Relaxed crystal structures

Al2WO6 (P312), relaxed in r2SCAN+rVV10:
{"group": "P312", "cell": {"a": 4.814, "c": 4.246}, "sites": [["Al", "1a", 0, 0, 0], ["Al", "1d", "1/3", "2/3", 0.5], ["W", "1f", "2/3", "1/3", 0.5], ["O", "6l", 0.3336, -0.0018, 0.2568]]}

Al2TeO6 (P-31m), relaxed in r2SCAN+rVV10:
{"group": "P-31m", "cell": {"a": 4.758, "c": 4.227}, "sites": [["Te", "1a", 0, 0, 0], ["Al", "2d", "1/3", "2/3", 0.5], ["O", "6k", 0.3362, 0, 0.2574]]}

Al2TeO6 (P312), relaxed in r2SCAN+rVV10:
{"group": "P312", "cell": {"a": 4.836, "c": 4.227}, "sites": [["Al", "1a", 0, 0, 0], ["Al", "1d", "1/3", "2/3", 0.5], ["Te", "1f", "2/3", "1/3", 0.5], ["O", "6l", 0.3349, -0.0043, 0.2563]]}

AlSbO3 (P-31m), relaxed in r2SCAN+rVV10:
{"group": "P-31m", "cell": {"a": 4.863, "c": 8.617}, "sites": [["Sb", "2e", 0, 0, 0.2329], ["Al", "2c", "1/3", "2/3", 0], ["O", "6k", 0.3525, 0, 0.1206]]}

AlSnO3 (P-31m), relaxed in r2SCAN+rVV10:
{"group": "P-31m", "cell": {"a": 4.958, "c": 6.435}, "sites": [["Sn", "2e", 0, 0, 0.2844], ["Al", "2c", "1/3", "2/3", 0], ["O", "6k", 0.3642, 0, 0.1617]]}

Al2WO6 (R3), relaxed in r2SCAN+rVV10:
{"group": "R3", "cell": {"a": 4.874, "c": 13.317}, "sites": [["W", "3a", 0, 0, 0.14], ["Al", "3a", 0, 0, 0.336], ["Al", "3a", 0, 0, 0.6401], ["O", "9b", 0.3323, 0.0081, 0.0604], ["O", "9b", 0.5974, 0.9841, 0.9016]]}

Al2TiO5 (Cm), relaxed in r2SCAN:
{"group": "Im", "cell": {"a": 6.844, "b": 3.742, "c": 6.131, "beta": 89.32}, "sites": [["Al", "2a", 0, 0, 0], ["Ti", "2a", 0.3255, 0.5, 0.9391], ["Al", "2a", 0.708, 0.5, 0.0672], ["O", "2a", 0.9917, 0.5, 0.0014], ["O", "2a", 0.2566, 0, 0.8957], ["O", "2a", 0.7465, 0, 0.0984], ["O", "2a", 0.0705, 0, 0.3093], ["O", "2a", 0.9454, 0, 0.6933]]}

AlSbO3 (R3m), relaxed in r2SCAN+rVV10:
{"group": "R3m", "cell": {"a": 5.379, "c": 6.746}, "sites": [["Al", "3a", 0, 0, 0], ["Sb", "3a", 0, 0, 0.4191], ["O", "9b", 0.1753, 0.8247, 0.8725]]}

InAlO2 (R32), relaxed in r2SCAN:
{"group": "R32", "cell": {"a": 5.258, "c": 14.087}, "sites": [["In", "6c", 0, 0, 0.3778], ["Al", "6c", 0, 0, 0.1249], ["O", "3a", 0, 0, 0], ["O", "9e", 0.3612, 0, 0.5]]}
